Relaxed structures: Ta3Nb5Au2

Hydrostatic pressure was applied to Ta3Nb5Au2. The atoms and the lattice relaxed at each pressure.

Ta3Nb5Au2 (Amm2), relaxed in N12 (VASP):
{"group": "Amm2", "cell": {"a": 3.394, "b": 4.394, "c": 23.445}, "sites": [["Au", "2a", 0, 0, 0.9995], ["Au", "2b", 0.5, 0, 0.5011], ["Nb", "2a", 0, 0, 0.4012], ["Nb", "2b", 0.5, 0, 0.0986], ["Nb", "2b", 0.5, 0, 0.3003], ["Nb", "2b", 0.5, 0, 0.6993], ["Nb", "2b", 0.5, 0, 0.9013], ["Ta", "2a", 0, 0, 0.1994], ["Ta", "2a", 0, 0, 0.5992], ["Ta", "2a", 0, 0, 0.8]]}

Ta3Nb5Au2 (Amm2), relaxed in HISS (our DFT code):
{"group": "Amm2", "cell": {"a": 3.483, "b": 4.398, "c": 23.104}, "sites": [["Au", "2a", 0, 0, 0.9998], ["Au", "2b", 0.5, 0, 0.5007], ["Nb", "2a", 0, 0, 0.4005], ["Nb", "2b", 0.5, 0, 0.0988], ["Nb", "2b", 0.5, 0, 0.3024], ["Nb", "2b", 0.5, 0, 0.6978], ["Nb", "2b", 0.5, 0, 0.9009], ["Ta", "2a", 0, 0, 0.1979], ["Ta", "2a", 0, 0, 0.5998], ["Ta", "2a", 0, 0, 0.8014]]}

Ta3Nb5Au2 (Amm2), at 2 GPa, relaxed in r2SCAN (our DFT code):
{"group": "Amm2", "cell": {"a": 3.457, "b": 4.415, "c": 23.078}, "sites": [["Au", "2a", 0, 0, 0.9997], ["Au", "2b", 0.5, 0, 0.501], ["Nb", "2a", 0, 0, 0.4008], ["Nb", "2b", 0.5, 0, 0.0987], ["Nb", "2b", 0.5, 0, 0.3011], ["Nb", "2b", 0.5, 0, 0.6987], ["Nb", "2b", 0.5, 0, 0.9011], ["Ta", "2a", 0, 0, 0.1987], ["Ta", "2a", 0, 0, 0.5996], ["Ta", "2a", 0, 0, 0.8006]]}

Ta3Nb5Au2 (Amm2), at 2 GPa, relaxed in PBEsol (our DFT code):
{"group": "Amm2", "cell": {"a": 3.408, "b": 4.386, "c": 23.006}, "sites": [["Au", "2a", 0, 0, 0.9997], ["Au", "2b", 0.5, 0, 0.5008], ["Nb", "2a", 0, 0, 0.4008], ["Nb", "2b", 0.5, 0, 0.0988], ["Nb", "2b", 0.5, 0, 0.3009], ["Nb", "2b", 0.5, 0, 0.699], ["Nb", "2b", 0.5, 0, 0.901], ["Ta", "2a", 0, 0, 0.1991], ["Ta", "2a", 0, 0, 0.5995], ["Ta", "2a", 0, 0, 0.8005]]}

Ta3Nb5Au2 (Amm2), at 2 GPa, relaxed in N12 (VASP):
{"group": "Amm2", "cell": {"a": 3.382, "b": 4.38, "c": 23.368}, "sites": [["Au", "2a", 0, 0, 0.9995], ["Au", "2b", 0.5, 0, 0.5011], ["Nb", "2a", 0, 0, 0.4012], ["Nb", "2b", 0.5, 0, 0.0986], ["Nb", "2b", 0.5, 0, 0.3004], ["Nb", "2b", 0.5, 0, 0.6994], ["Nb", "2b", 0.5, 0, 0.9013], ["Ta", "2a", 0, 0, 0.1994], ["Ta", "2a", 0, 0, 0.5992], ["Ta", "2a", 0, 0, 0.8]]}

Ta3Nb5Au2 (Amm2), at 2 GPa, relaxed in HSE06 (our DFT code):
{"group": "Amm2", "cell": {"a": 3.457, "b": 4.402, "c": 23.045}, "sites": [["Au", "2a", 0, 0, 0.9998], ["Au", "2b", 0.5, 0, 0.5007], ["Nb", "2a", 0, 0, 0.4003], ["Nb", "2b", 0.5, 0, 0.0991], ["Nb", "2b", 0.5, 0, 0.3019], ["Nb", "2b", 0.5, 0, 0.6982], ["Nb", "2b", 0.5, 0, 0.9007], ["Ta", "2a", 0, 0, 0.1985], ["Ta", "2a", 0, 0, 0.5999], ["Ta", "2a", 0, 0, 0.801]]}

Ta3Nb5Au2 (Amm2), at 4 GPa, relaxed in r2SCAN (our DFT code):
{"group": "Amm2", "cell": {"a": 3.443, "b": 4.399, "c": 23.029}, "sites": [["Au", "2a", 0, 0, 0.9997], ["Au", "2b", 0.5, 0, 0.501], ["Nb", "2a", 0, 0, 0.4008], ["Nb", "2b", 0.5, 0, 0.0987], ["Nb", "2b", 0.5, 0, 0.3011], ["Nb", "2b", 0.5, 0, 0.6987], ["Nb", "2b", 0.5, 0, 0.9011], ["Ta", "2a", 0, 0, 0.1988], ["Ta", "2a", 0, 0, 0.5995], ["Ta", "2a", 0, 0, 0.8005]]}

Ta3Nb5Au2 (Amm2), at 4 GPa, relaxed in PBEsol (our DFT code):
{"group": "Amm2", "cell": {"a": 3.393, "b": 4.372, "c": 22.953}, "sites": [["Au", "2a", 0, 0, 0.9997], ["Au", "2b", 0.5, 0, 0.5008], ["Nb", "2a", 0, 0, 0.4008], ["Nb", "2b", 0.5, 0, 0.0988], ["Nb", "2b", 0.5, 0, 0.3008], ["Nb", "2b", 0.5, 0, 0.699], ["Nb", "2b", 0.5, 0, 0.9011], ["Ta", "2a", 0, 0, 0.1991], ["Ta", "2a", 0, 0, 0.5995], ["Ta", "2a", 0, 0, 0.8004]]}

Ta3Nb5Au2 (Amm2), at 4 GPa, relaxed in N12 (VASP):
{"group": "Amm2", "cell": {"a": 3.37, "b": 4.365, "c": 23.3}, "sites": [["Au", "2a", 0, 0, 0.9995], ["Au", "2b", 0.5, 0, 0.501], ["Nb", "2a", 0, 0, 0.4012], ["Nb", "2b", 0.5, 0, 0.0986], ["Nb", "2b", 0.5, 0, 0.3004], ["Nb", "2b", 0.5, 0, 0.6994], ["Nb", "2b", 0.5, 0, 0.9013], ["Ta", "2a", 0, 0, 0.1994], ["Ta", "2a", 0, 0, 0.5992], ["Ta", "2a", 0, 0, 0.8]]}

Ta3Nb5Au2 (Amm2), at 4 GPa, relaxed in HSE06 (our DFT code):
{"group": "Amm2", "cell": {"a": 3.444, "b": 4.387, "c": 22.981}, "sites": [["Au", "2a", 0, 0, 0.9997], ["Au", "2b", 0.5, 0, 0.5006], ["Nb", "2a", 0, 0, 0.4003], ["Nb", "2b", 0.5, 0, 0.0991], ["Nb", "2b", 0.5, 0, 0.3018], ["Nb", "2b", 0.5, 0, 0.6983], ["Nb", "2b", 0.5, 0, 0.9007], ["Ta", "2a", 0, 0, 0.1986], ["Ta", "2a", 0, 0, 0.5999], ["Ta", "2a", 0, 0, 0.8009]]}

Ta3Nb5Au2 (Amm2), at 8 GPa, relaxed in r2SCAN (our DFT code):
{"group": "Amm2", "cell": {"a": 3.415, "b": 4.37, "c": 22.93}, "sites": [["Au", "2a", 0, 0, 0.9997], ["Au", "2b", 0.5, 0, 0.5009], ["Nb", "2a", 0, 0, 0.4009], ["Nb", "2b", 0.5, 0, 0.0987], ["Nb", "2b", 0.5, 0, 0.3009], ["Nb", "2b", 0.5, 0, 0.6989], ["Nb", "2b", 0.5, 0, 0.9012], ["Ta", "2a", 0, 0, 0.199], ["Ta", "2a", 0, 0, 0.5995], ["Ta", "2a", 0, 0, 0.8005]]}

Ta3Nb5Au2 (Amm2), at 8 GPa, relaxed in PBEsol (our DFT code):
{"group": "Amm2", "cell": {"a": 3.366, "b": 4.346, "c": 22.855}, "sites": [["Au", "2a", 0, 0, 0.9997], ["Au", "2b", 0.5, 0, 0.5007], ["Nb", "2a", 0, 0, 0.4008], ["Nb", "2b", 0.5, 0, 0.0988], ["Nb", "2b", 0.5, 0, 0.3008], ["Nb", "2b", 0.5, 0, 0.6991], ["Nb", "2b", 0.5, 0, 0.9011], ["Ta", "2a", 0, 0, 0.1992], ["Ta", "2a", 0, 0, 0.5994], ["Ta", "2a", 0, 0, 0.8004]]}

Ta3Nb5Au2 (Amm2), at 8 GPa, relaxed in N12 (VASP):
{"group": "Amm2", "cell": {"a": 3.346, "b": 4.339, "c": 23.172}, "sites": [["Au", "2a", 0, 0, 0.9996], ["Au", "2b", 0.5, 0, 0.5009], ["Nb", "2a", 0, 0, 0.4012], ["Nb", "2b", 0.5, 0, 0.0985], ["Nb", "2b", 0.5, 0, 0.3004], ["Nb", "2b", 0.5, 0, 0.6994], ["Nb", "2b", 0.5, 0, 0.9013], ["Ta", "2a", 0, 0, 0.1995], ["Ta", "2a", 0, 0, 0.5991], ["Ta", "2a", 0, 0, 0.8001]]}

Ta3Nb5Au2 (Amm2), at 8 GPa, relaxed in HSE06 (our DFT code):
{"group": "Amm2", "cell": {"a": 3.417, "b": 4.355, "c": 22.885}, "sites": [["Au", "2a", 0, 0, 0.9998], ["Au", "2b", 0.5, 0, 0.5006], ["Nb", "2a", 0, 0, 0.4004], ["Nb", "2b", 0.5, 0, 0.099], ["Nb", "2b", 0.5, 0, 0.3015], ["Nb", "2b", 0.5, 0, 0.6986], ["Nb", "2b", 0.5, 0, 0.9008], ["Ta", "2a", 0, 0, 0.1989], ["Ta", "2a", 0, 0, 0.5998], ["Ta", "2a", 0, 0, 0.8006]]}

Ta3Nb5Au2 (Amm2), at 8 GPa, relaxed in HISS (our DFT code):
{"group": "Amm2", "cell": {"a": 3.433, "b": 4.347, "c": 22.841}, "sites": [["Au", "2a", 0, 0, 0.9998], ["Au", "2b", 0.5, 0, 0.5005], ["Nb", "2a", 0, 0, 0.4006], ["Nb", "2b", 0.5, 0, 0.0987], ["Nb", "2b", 0.5, 0, 0.3021], ["Nb", "2b", 0.5, 0, 0.698], ["Nb", "2b", 0.5, 0, 0.9011], ["Ta", "2a", 0, 0, 0.1983], ["Ta", "2a", 0, 0, 0.5996], ["Ta", "2a", 0, 0, 0.8011]]}
